Relaxed structures: Pnma Fe3C(110) on F-43m SiC(100)

1 cell of Fe3C(110) on 4 of SiC(100), with [001] along [001]; the film is strained by +4.6% and −4.1% in the plane and −0.2% along its normal. The learned potential PET-MAD placed the film on the substrate, for up to three pairs of terminations. DFT then relaxed up to 6 Å on each side of the interface, with the rest of the substrate held and the rest of the film rigid, and the same atoms of each slab alone.

The interface (48 C, 36 Fe and 36 Si atoms), relaxed in r2SCAN+rVV10:
120
Lattice="3.0762 3.0762 0 -6.1523 6.1523 0 0 0 44.8" pbc="T T F"
C -1.54 3.111 6.605
C -4.616 6.187 6.605
Si -2.813 3.08 7.764
Si -0.267 3.081 7.762
Si -5.89 6.156 7.764
Si -3.343 6.157 7.762
C -0.004 1.541 8.813
C -3.08 4.617 8.813
C 0.003 4.617 8.813
C -3.073 7.693 8.813
Si 1.538 1.551 9.911
Si -1.538 4.627 9.911
Si 1.539 4.606 9.914
Si -1.538 7.682 9.914
C -1.54 3.078 10.986
C 1.538 3.078 10.991
C -4.616 6.154 10.986
C -1.538 6.154 10.991
Si 0 0 12.083
Si -3.076 3.077 12.083
Si -0.002 3.076 12.082
Si -3.078 6.153 12.082
C 0 1.538 13.162
C -3.076 4.614 13.162
C 0 4.614 13.162
C -3.076 7.69 13.162
Si -1.538 1.538 14.249
Si 1.538 1.538 14.249
Si -4.614 4.614 14.249
Si -1.538 4.614 14.249
C -1.538 3.076 15.337
C 1.538 3.076 15.337
C -4.614 6.152 15.337
C -1.538 6.152 15.337
Si 0 0 16.424
Si -3.076 3.076 16.424
Si 0 3.076 16.424
Si -3.076 6.152 16.424
C 0 1.538 17.512
C -3.076 4.614 17.512
C 0 4.614 17.512
C -3.076 7.69 17.512
Si -1.538 1.538 18.599
Si 1.538 1.538 18.599
Si -4.614 4.614 18.599
Si -1.538 4.614 18.599
C -1.538 3.076 19.687
C 1.538 3.076 19.687
C -4.614 6.152 19.687
C -1.538 6.152 19.687
Si -0.001 0.018 20.773
Si -3.074 3.088 20.775
Si -0.002 3.096 20.777
Si -3.072 6.176 20.774
C -3.059 4.636 21.848
C -0.001 1.562 21.854
C -0.003 4.638 21.875
C -3.076 7.722 21.865
Si -4.583 4.669 22.921
Si -1.526 1.566 22.952
Si 1.521 1.585 22.952
Si -1.549 4.65 22.968
C -1.524 3.093 24.048
C 1.534 3.134 24.048
C -4.593 6.183 24.019
C -1.54 6.234 24.02
Si 0 6.094 25.086
Si -3.076 6.555 25.057
Si -3.065 9.172 25.127
Si 0.006 3.132 25.17
C 0.278 1.493 26.163
C -2.903 4.187 26.536
C -2.92 5.625 26.69
Fe -0.886 4.934 26.983
Fe -4.034 7.387 27.252
Fe 0.119 2.859 27.564
Fe -0.338 0.46 27.665
Fe -4.544 4.848 27.691
C 1.074 4.484 28.163
Fe -2.428 3.391 28.282
Fe -2.574 5.973 28.841
C -3.031 7.932 28.986
Fe -0.452 4.682 29.48
Fe 1.461 2.804 29.563
Fe -0.925 2.062 29.741
Fe -5.133 6.455 29.705
C -1.993 3.727 30.184
Fe -3.987 4.215 30.173
Fe -3.223 7.53 31.019
C 0.909 1.746 31.148
Fe -2.133 5.295 31.445
Fe -0.206 3.442 31.59
Fe -2.62 2.739 31.746
Fe -0.727 0.833 31.807
C -1.251 6.935 32.142
Fe -4.653 5.858 32.207
Fe 1.204 2.001 33.127
C 0.863 4.034 33.171
Fe -2.729 7.007 33.522
Fe -0.871 5.152 33.622
Fe -3.227 4.432 33.731
Fe -1.372 2.574 33.831
Fe -0.226 0.355 34.227
C -4.345 6.166 34.182
Fe 0.555 3.726 35.147
C -1.478 4.067 35.191
Fe -4.451 7.659 35.542
Fe -2.596 5.801 35.642
Fe -4.953 5.081 35.751
Fe -3.095 3.226 35.852
Fe -0.875 2.08 36.247
C 2.542 3.123 36.202
Fe -1.17 4.375 37.167
C -1.511 6.408 37.211
Fe 1.05 3.228 37.562
Fe -3.245 7.526 37.662
Fe 0.551 0.654 37.771
Fe -3.746 4.948 37.871
C -0.567 2.388 38.223
Fe -2.6 2.729 38.267

The strained slab of Pnma Fe3C(110) alone (12 C and 36 Fe atoms), relaxed in r2SCAN+rVV10:
48
Lattice="3.0762 3.0762 0 -6.1523 6.1523 0 0 0 25.6" pbc="T T F"
Fe -0.914 5.463 7.239
C -2.877 5.456 7.359
Fe 0.089 3.132 7.632
Fe -4.063 7.26 7.567
Fe -0.416 0.524 7.799
Fe -4.626 4.887 7.902
C 1.15 4.946 7.869
Fe -2.308 3.757 8.267
Fe -2.645 6.015 9.238
C -3.048 7.981 9.209
Fe -0.347 4.879 9.549
Fe 1.416 2.825 9.68
Fe -1.004 2.211 9.802
Fe -5.229 6.548 9.885
C -2.008 3.96 10.22
Fe -4.009 4.352 10.332
Fe -3.261 7.667 11.224
C 0.877 1.863 11.301
Fe -2.098 5.435 11.626
Fe -0.216 3.604 11.684
Fe -0.772 1.003 11.923
Fe -2.603 2.921 11.855
Fe -4.677 6.015 12.34
C -1.25 7.092 12.273
Fe 1.181 2.157 13.26
C 0.84 4.19 13.304
Fe -2.752 7.163 13.655
Fe -0.894 5.308 13.756
Fe -3.251 4.589 13.865
Fe -1.396 2.731 13.965
C -4.369 6.323 14.316
Fe -0.249 0.511 14.36
Fe 0.532 3.882 15.28
C -1.501 4.223 15.324
Fe -4.474 7.815 15.675
Fe -2.619 5.957 15.776
Fe -4.976 5.238 15.885
Fe -3.118 3.383 15.985
C 2.519 3.279 16.336
Fe -0.898 2.236 16.38
Fe -1.194 4.531 17.3
C -1.534 6.564 17.344
Fe 1.026 3.385 17.695
Fe -3.268 7.682 17.796
Fe 0.528 0.81 17.905
Fe -3.77 5.105 18.005
C -0.591 2.544 18.356
Fe -2.623 2.885 18.4

The interface (48 C, 36 Fe and 36 Si atoms), relaxed in r2SCAN+rVV10:
120
Lattice="3.0762 3.0762 0 -6.1523 6.1523 0 0 0 44.8" pbc="T T F"
C -1.54 3.111 6.546
C -4.616 6.187 6.546
Si -2.813 3.08 7.705
Si -0.267 3.081 7.704
Si -5.89 6.156 7.705
Si -3.343 6.157 7.704
C -0.004 1.541 8.754
C -3.08 4.617 8.754
C 0.003 4.617 8.754
C -3.073 7.693 8.754
Si 1.538 1.551 9.852
Si -1.538 4.627 9.852
Si 1.539 4.606 9.855
Si -1.538 7.682 9.855
C -1.54 3.078 10.927
C 1.538 3.078 10.932
C -4.616 6.154 10.927
C -1.538 6.154 10.932
Si 0 0 12.024
Si -3.076 3.077 12.024
Si -0.002 3.076 12.023
Si -3.078 6.153 12.023
C 0 1.538 13.103
C -3.076 4.614 13.103
C 0 4.614 13.103
C -3.076 7.69 13.103
Si -1.538 1.538 14.19
Si 1.538 1.538 14.19
Si -4.614 4.614 14.19
Si -1.538 4.614 14.19
C -1.538 3.076 15.278
C 1.538 3.076 15.278
C -4.614 6.152 15.278
C -1.538 6.152 15.278
Si 0 0 16.366
Si -3.076 3.076 16.366
Si 0 3.076 16.366
Si -3.076 6.152 16.366
C 0 1.538 17.453
C -3.076 4.614 17.453
C 0 4.614 17.453
C -3.076 7.69 17.453
Si -1.538 1.538 18.541
Si 1.538 1.538 18.541
Si -4.614 4.614 18.541
Si -1.538 4.614 18.541
C -1.538 3.076 19.628
C 1.538 3.076 19.628
C -4.614 6.152 19.628
C -1.538 6.152 19.628
Si 0.002 3.08 20.715
Si -6.144 6.146 20.719
Si -3.081 6.15 20.724
Si -0.004 6.15 20.718
C 0.028 1.539 21.783
C -3.095 4.609 21.811
C -0.009 4.621 21.805
C -3.067 7.68 21.815
Si -1.504 1.54 22.849
Si 1.548 1.551 22.905
Si -1.568 4.603 22.894
Si -1.542 7.68 22.931
C -1.516 3.061 23.933
C 1.558 3.115 23.951
C -1.551 6.117 24.049
C -4.636 6.15 23.984
Si 0.017 3.257 25.034
Si 0.07 5.813 24.995
Si -0.013 0.083 25.12
Si -3.117 6.264 25.097
C 0.081 1.753 26.187
C -2.822 3.695 26.563
Fe -3.966 7.67 26.608
Fe -3.833 5.293 27.309
C -0.665 6.329 27.544
Fe 0.057 0.282 27.601
Fe -1.864 2.067 27.598
Fe 0.506 2.81 27.912
Fe -1.366 4.557 27.965
Fe -2.429 6.894 28.408
C -4.463 7.183 28.43
C -1.258 3.135 29.403
Fe -3.251 3.422 29.419
Fe -4.386 5.719 29.74
Fe -0.164 1.432 29.796
Fe 0.419 4.023 30.016
Fe -3.887 8.278 29.967
C -2.193 7.155 30.415
Fe -1.844 5.15 30.48
Fe -1.542 2.859 31.369
C 1.899 3.943 31.427
Fe -3.801 4.008 31.799
Fe -5.634 5.915 31.864
Fe -3.259 6.602 32.002
Fe 0.995 2.303 32.07
C -2.176 4.883 32.449
Fe -0.143 4.543 32.494
Fe -0.924 1.171 33.413
C -5.043 6.983 33.458
Fe -2.07 3.391 33.809
Fe -3.925 5.249 33.909
Fe -1.569 5.968 34.018
Fe -3.427 7.823 34.118
Fe 0.506 2.817 34.514
C 0.165 4.85 34.469
Fe -5.351 6.675 35.434
C -1.934 7.718 35.478
Fe -1.418 1.669 35.829
Fe -3.276 3.524 35.929
Fe -0.92 4.243 36.038
Fe -2.775 6.101 36.138
C 0.198 2.509 36.489
Fe -3.921 8.321 36.534
C -2.669 4.609 37.498
Fe -4.702 4.95 37.454
Fe 0.304 1.017 37.849
Fe -1.551 2.875 37.949
Fe 0.805 3.594 38.058
Fe -1.053 5.449 38.158
C -3.613 8.629 38.51

The strained slab of Pnma Fe3C(110) alone (12 C and 36 Fe atoms), relaxed in r2SCAN+rVV10:
48
Lattice="3.0762 3.0762 0 -6.1523 6.1523 0 0 0 25.6" pbc="T T F"
Fe -4.518 7.52 6.84
Fe -4.043 5.165 7.698
C -0.885 6.323 7.827
Fe -2.141 2.152 8.027
Fe 2.871 3.167 8.023
Fe 0.328 2.824 8.278
Fe -1.473 4.619 8.381
Fe -2.692 6.851 8.678
C -4.781 7.275 8.745
C -1.448 3.127 9.701
Fe -3.448 3.505 9.716
Fe -0.363 1.437 10.105
Fe -4.577 5.738 10.051
Fe 2.054 2.132 10.307
Fe 0.199 4.046 10.391
C -2.421 7.182 10.7
Fe -2.036 5.207 10.811
Fe -1.758 2.891 11.686
C 1.711 3.966 11.75
Fe -4.009 4.047 12.111
Fe -5.828 5.954 12.187
Fe -3.449 6.635 12.332
Fe 0.79 2.33 12.406
Fe -0.35 4.574 12.822
C -2.383 4.915 12.778
Fe -1.131 1.202 13.742
C -5.25 7.014 13.786
Fe -2.277 3.422 14.138
Fe -4.132 5.28 14.238
Fe -1.775 6 14.347
Fe -3.633 7.855 14.447
Fe 0.299 2.849 14.842
C -0.042 4.882 14.798
Fe -5.558 6.706 15.762
C -2.141 7.749 15.806
Fe -1.625 1.7 16.157
Fe -3.483 3.555 16.258
Fe -1.127 4.274 16.367
Fe -2.982 6.133 16.467
C -0.009 2.541 16.818
Fe 2.024 2.2 16.862
C -2.876 4.64 17.827
Fe -4.909 4.981 17.782
Fe 0.097 1.048 18.178
Fe -1.758 2.906 18.278
Fe 0.599 3.626 18.387
Fe -1.259 5.481 18.487
C 2.332 2.508 18.838

The interface (48 C, 36 Fe and 36 Si atoms), relaxed in r2SCAN+rVV10:
120
Lattice="3.0762 3.0762 0 -6.1523 6.1523 0 0 0 46.08" pbc="T T F"
C -1.54 3.111 6.863
C -4.616 6.187 6.863
Si -2.813 3.08 8.021
Si -0.267 3.081 8.02
Si -5.89 6.156 8.021
Si -3.343 6.157 8.02
C -0.004 1.541 9.07
C -3.08 4.617 9.07
C 0.003 4.617 9.071
C -3.073 7.693 9.071
Si 1.538 1.551 10.169
Si -1.538 4.627 10.169
Si 1.539 4.606 10.171
Si -1.538 7.682 10.171
C -1.54 3.078 11.244
C 1.538 3.078 11.249
C -4.616 6.154 11.244
C -1.538 6.154 11.249
Si 0 0 12.341
Si -3.076 3.077 12.341
Si -0.002 3.076 12.34
Si -3.078 6.153 12.34
C 0 1.538 13.419
C -3.076 4.614 13.419
C 0 4.614 13.419
C -3.076 7.69 13.419
Si -1.538 1.538 14.507
Si 1.538 1.538 14.507
Si -4.614 4.614 14.507
Si -1.538 4.614 14.507
C -1.538 3.076 15.594
C 1.538 3.076 15.594
C -4.614 6.152 15.594
C -1.538 6.152 15.594
Si 0 0 16.682
Si -3.076 3.076 16.682
Si 0 3.076 16.682
Si -3.076 6.152 16.682
C 0 1.538 17.769
C -3.076 4.614 17.769
C 0 4.614 17.769
C -3.076 7.69 17.769
Si -1.538 1.538 18.857
Si 1.538 1.538 18.857
Si -4.614 4.614 18.857
Si -1.538 4.614 18.857
C -1.538 3.076 19.944
C 1.538 3.076 19.944
C -4.614 6.152 19.944
C -1.538 6.152 19.944
Si -3.076 3.086 21.032
Si 0.007 3.084 21.03
Si -6.144 6.144 21.037
Si -3.076 6.151 21.038
C 0.037 1.541 22.102
C -3.077 4.618 22.135
C -0.001 4.632 22.117
C -3.061 7.676 22.136
Si -1.5 1.553 23.151
Si -4.606 4.608 23.246
Si -1.543 4.638 23.221
Si -4.594 7.678 23.232
C -1.499 3.069 24.246
C 1.594 3.132 24.226
C -4.612 6.113 24.346
C -1.547 6.159 24.378
Si -3.012 3.03 25.34
Si 0.068 3.109 25.273
Si -0.026 0.048 25.447
Si -3.131 6.189 25.533
C 0.403 1.667 26.365
C -2.774 4.516 26.467
Fe -3.936 7.757 27.179
C -1.605 4.399 27.268
Fe 0.006 3.348 27.547
Fe -2.627 2.727 27.708
Fe -0.655 0.977 27.796
Fe -3.706 5.133 28.138
C -2.678 8.588 28.336
Fe -1.401 4.745 29.13
C 0.637 4.364 29.155
Fe -2.402 7.028 29.47
Fe 1.768 2.684 29.586
Fe -5.015 6.528 29.744
Fe -0.791 2.226 29.822
C -3.337 5.403 30.129
Fe -3.019 3.366 30.205
Fe 0.358 4.15 31.129
C 0.735 2.14 31.198
Fe -1.883 5.31 31.541
Fe -3.704 7.203 31.632
Fe -0.165 0.497 31.82
Fe -4.404 4.828 31.756
C -0.226 6.173 32.188
Fe -1.308 2.732 32.264
Fe 0.978 2.459 33.176
C -3.141 8.27 33.22
Fe -0.168 4.678 33.571
Fe -2.023 6.536 33.671
Fe -2.743 4.18 33.78
Fe -4.601 6.035 33.88
C -1.009 3.062 34.231
Fe -0.668 1.029 34.276
C -3.108 5.929 35.24
Fe -3.449 7.962 35.196
Fe 0.484 2.956 35.591
Fe -1.374 4.811 35.691
Fe -2.094 2.454 35.8
Fe -3.949 4.312 35.901
C 2.1 3.797 36.252
Fe -5.095 6.532 36.296
Fe -2.8 6.237 37.216
C -0.767 5.896 37.26
Fe 2.206 2.304 37.611
Fe 0.351 4.162 37.711
Fe -0.368 1.806 37.821
Fe -2.227 3.661 37.921
Fe -4.446 4.807 38.316
C -4.787 6.84 38.272
Fe -1.075 5.588 39.236

The strained slab of Pnma Fe3C(110) alone (12 C and 36 Fe atoms), relaxed in r2SCAN+rVV10:
48
Lattice="3.0762 3.0762 0 -6.1523 6.1523 0 0 0 25.6" pbc="T T F"
C -1.784 4.311 6.979
Fe -0.036 3.329 7.177
Fe -0.651 0.911 7.327
Fe -4.185 7.485 7.269
Fe -2.483 2.651 7.374
C -5.52 5.602 7.628
Fe -3.505 5.095 7.683
Fe -1.333 4.741 8.74
C 0.69 4.361 8.788
Fe -2.313 7.063 8.991
Fe 1.817 2.701 9.211
Fe -0.68 2.198 9.401
Fe -4.969 6.445 9.36
C -3.24 5.385 9.719
Fe -2.927 3.338 9.797
Fe 0.418 4.135 10.748
C 0.803 2.131 10.818
Fe -1.811 5.299 11.149
Fe -3.602 7.206 11.199
Fe -4.3 4.8 11.347
Fe -0.069 0.484 11.443
C -0.148 6.156 11.786
Fe -1.229 2.705 11.863
Fe 1.066 2.433 12.778
C -3.054 8.245 12.822
Fe -0.081 4.653 13.173
Fe -1.936 6.511 13.273
Fe -2.655 4.154 13.383
Fe -4.513 6.01 13.483
C -0.921 3.037 13.834
Fe -0.58 1.004 13.878
C -3.021 5.904 14.842
Fe -3.361 7.937 14.798
Fe 0.571 2.931 15.193
Fe -1.287 4.786 15.293
Fe -2.006 2.429 15.403
Fe -3.861 4.287 15.503
C 2.188 3.772 15.854
Fe -5.008 6.507 15.898
Fe -2.713 6.212 16.818
C -0.68 5.871 16.862
Fe -3.859 8.431 17.213
Fe 0.438 4.137 17.314
Fe -0.281 1.78 17.423
Fe -2.139 3.635 17.523
Fe -4.359 4.782 17.918
C -4.7 6.815 17.874
Fe -0.987 5.563 18.838
